Relaxed surfaces of Cu7Al (Fm-3m)

Miller indices refer to the conventional cell with roughly a = 7.3 Å. A slab's termination, or an adsorbate's site, needn't be the most stable one. Unless it was free, the lattice is the bulk crystal's, which may come from another functional.

A (111) slab with Al2Cu2 beyond the crystal's formula (5 Al and 23 Cu atoms), relaxed in r2SCAN:
28
Lattice="5.1067 0 0 -2.5533 4.4225 0 0 0 26.6488" pbc="T T F"
Al 0 0 6.982
Cu -1.271 2.214 7.08
Cu 1.271 2.214 7.08
Cu 0 4.416 7.08
Al 2.553 1.474 9.137
Cu 0 1.475 9.18
Cu -1.276 3.685 9.18
Cu 1.276 3.685 9.18
Cu 1.28 0.739 11.24
Cu 3.827 0.739 11.24
Cu 0 2.948 11.245
Cu 2.553 2.944 11.24
Al 0 0 13.324
Cu 2.553 0 13.324
Cu -1.277 2.211 13.324
Cu 1.277 2.211 13.324
Cu 0 1.478 15.409
Cu 2.553 1.474 15.404
Cu -1.273 3.683 15.409
Cu 1.273 3.683 15.409
Cu 1.278 0.738 17.469
Cu 3.829 0.738 17.469
Al 0 2.948 17.511
Cu 2.553 2.947 17.469
Cu 2.553 0.006 19.569
Cu 1.282 2.208 19.569
Cu 3.825 2.208 19.569
Al 0 0 19.667

A (111) slab with AlCu3 beyond the crystal's formula (4 Al and 24 Cu atoms), relaxed in r2SCAN:
28
Lattice="5.1067 0 0 -2.5533 4.4225 0 0 0 26.6488" pbc="T T F"
Al 0 2.948 6.964
Cu 1.274 0.736 7.105
Cu 3.832 0.736 7.105
Cu 2.553 2.951 7.105
Cu 0 0 9.175
Cu -1.271 2.214 9.153
Cu 1.271 2.214 9.153
Cu 0 4.416 9.153
Cu 0 1.475 11.242
Al 2.553 1.474 11.24
Cu -1.276 3.685 11.242
Cu 1.276 3.685 11.242
Cu 1.277 0.737 13.324
Cu 3.83 0.737 13.324
Cu 0 2.948 13.324
Cu 2.553 2.948 13.324
Al 0 0 15.409
Cu -1.276 2.212 15.407
Cu 1.276 2.212 15.407
Cu 0 4.422 15.407
Cu 0 1.481 17.496
Cu 2.553 1.474 17.474
Cu -1.271 3.682 17.496
Cu 1.271 3.682 17.496
Cu 1.279 0.738 19.544
Cu 3.828 0.738 19.544
Cu 2.553 2.946 19.544
Al 0 2.948 19.685

A (111) slab with Cu8 beyond the crystal's formula (4 Al and 36 Cu atoms), relaxed in r2SCAN:
40
Lattice="5.1067 0 0 0 8.8451 0 0 0 22.4792" pbc="T T F"
Al 0 2.951 6.973
Cu 1.274 0.737 7.127
Cu 3.833 0.737 7.127
Cu 2.553 2.954 7.108
Cu 1.278 5.16 7.132
Cu 3.828 5.16 7.132
Cu 0 7.373 7.147
Cu 2.553 7.371 7.131
Cu 0 0.005 9.173
Cu 2.553 0.004 9.153
Cu 1.273 2.222 9.163
Cu 3.834 2.222 9.163
Cu 0 4.41 9.172
Cu 2.553 4.422 9.174
Cu 1.282 6.635 9.16
Cu 3.824 6.635 9.16
Cu 0 1.474 11.24
Al 2.553 1.474 11.24
Al 0 5.897 11.24
Cu 2.553 5.897 11.24
Cu 1.28 8.106 11.228
Cu 3.827 8.106 11.228
Cu 1.28 3.687 11.251
Cu 3.827 3.687 11.251
Cu 1.273 0.727 13.317
Cu 3.834 0.727 13.317
Cu 0 2.943 13.306
Cu 2.553 2.944 13.326
Cu 1.282 5.159 13.32
Cu 3.824 5.159 13.32
Cu 0 7.383 13.307
Cu 2.553 7.372 13.305
Cu 0 4.42 15.332
Cu 2.553 4.423 15.349
Cu 1.278 6.633 15.347
Cu 3.828 6.633 15.347
Cu 1.274 2.211 15.352
Cu 3.833 2.211 15.352
Cu 2.553 8.839 15.371
Al 0 8.843 15.506

A (111) slab with Cu12 beyond the crystal's formula (2 Al and 26 Cu atoms), relaxed in r2SCAN:
28
Lattice="5.1067 0 0 -2.5533 4.4225 0 0 0 26.6488" pbc="T T F"
Cu 1.275 0.736 7.143
Cu 3.832 0.736 7.143
Cu 0 2.948 7.127
Cu 2.553 2.95 7.143
Cu 0 0 9.176
Cu -1.271 2.214 9.168
Cu 1.271 2.214 9.168
Cu 0 4.417 9.168
Cu 0 1.475 11.243
Al 2.553 1.474 11.235
Cu -1.276 3.685 11.243
Cu 1.276 3.685 11.243
Cu 1.277 0.737 13.324
Cu 3.83 0.737 13.324
Cu 0 2.948 13.324
Cu 2.553 2.948 13.324
Al 0 0 15.413
Cu 2.553 0 15.406
Cu -1.276 2.211 15.406
Cu 1.276 2.211 15.406
Cu 0 1.48 17.481
Cu 2.553 1.474 17.473
Cu -1.271 3.682 17.481
Cu 1.271 3.682 17.481
Cu 1.278 0.738 19.506
Cu 3.828 0.738 19.506
Cu 0 2.948 19.522
Cu 2.553 2.946 19.506

A (111) slab with Cu4 beyond the crystal's formula (3 Al and 25 Cu atoms), relaxed in r2SCAN:
28
Lattice="5.1067 0 0 -2.5533 4.4225 0 0 0 26.6488" pbc="T T F"
Cu 0 0 7.115
Cu -1.274 2.213 7.107
Cu 1.274 2.213 7.107
Cu 0 4.419 7.107
Al 2.553 1.474 9.148
Cu 0 1.474 9.17
Cu -1.276 3.685 9.17
Cu 1.276 3.685 9.17
Cu 1.278 0.738 11.245
Cu 3.829 0.738 11.245
Cu 0 2.948 11.245
Cu 2.553 2.947 11.245
Al 0 0 13.324
Cu 2.553 0 13.324
Cu -1.277 2.211 13.324
Cu 1.277 2.211 13.324
Cu 0 1.476 15.404
Cu 2.553 1.474 15.404
Cu -1.275 3.685 15.404
Cu 1.275 3.685 15.404
Cu 1.277 0.737 17.479
Cu 3.83 0.737 17.479
Al 0 2.948 17.501
Cu 2.553 2.948 17.479
Cu 0 0 19.534
Cu 2.553 0.003 19.542
Cu 1.279 2.21 19.542
Cu 3.827 2.21 19.542

A (111) slab with Al3Cu beyond the crystal's formula (6 Al and 22 Cu atoms), relaxed in r2SCAN:
28
Lattice="5.1067 0 0 -2.5533 4.4225 0 0 0 26.6488" pbc="T T F"
Al 0.006 2.945 6.943
Al 3.835 0.734 6.972
Cu 1.283 0.734 7.065
Cu 2.56 2.944 7.065
Cu 5.102 0.003 9.155
Cu -1.269 2.217 9.155
Cu 1.27 2.215 9.153
Cu -0.001 4.413 9.155
Cu 0.004 1.472 11.236
Al 2.557 1.472 11.23
Cu -1.278 3.686 11.24
Cu 1.281 3.683 11.236
Cu 1.277 0.737 13.324
Cu 3.83 0.737 13.324
Cu 0 2.948 13.324
Cu 2.553 2.948 13.324
Cu 2.549 0.002 15.413
Al 5.103 0.002 15.419
Cu 1.278 2.21 15.409
Cu 3.826 2.214 15.413
Cu 0.001 1.484 17.494
Cu 2.558 1.472 17.494
Cu -1.27 3.682 17.496
Cu 1.269 3.68 17.494
Cu 1.27 0.741 19.584
Cu 2.547 2.952 19.584
Al 3.825 0.74 19.677
Al -0.006 2.952 19.705

A (111) slab with Al4 beyond the crystal's formula (7 Al and 21 Cu atoms), relaxed in r2SCAN:
28
Lattice="5.1067 0 0 -2.5533 4.4225 0 0 0 26.6488" pbc="T T F"
Al 1.218 2.245 6.792
Cu 2.521 0.02 7.004
Al 5.083 0.014 6.971
Cu 3.796 2.23 7.004
Al 2.577 1.46 9.13
Cu 0.024 1.476 9.154
Cu -1.274 3.684 9.161
Cu 1.287 3.664 9.154
Cu 1.289 0.732 11.239
Cu 3.84 0.732 11.232
Cu 0.006 2.945 11.24
Cu 2.564 2.941 11.239
Al 0 0 13.324
Cu 2.553 0 13.324
Cu -1.277 2.211 13.324
Cu 1.277 2.211 13.324
Cu -0.011 1.482 15.409
Cu 2.547 1.478 15.409
Cu -1.286 3.691 15.416
Cu 1.265 3.691 15.409
Cu 3.827 0.739 17.488
Cu 1.266 0.758 17.495
Cu 2.53 2.947 17.495
Al -0.024 2.962 17.519
Cu -1.243 2.193 19.645
Cu 0.033 4.402 19.645
Al -2.529 4.409 19.678
Al 1.336 2.177 19.857
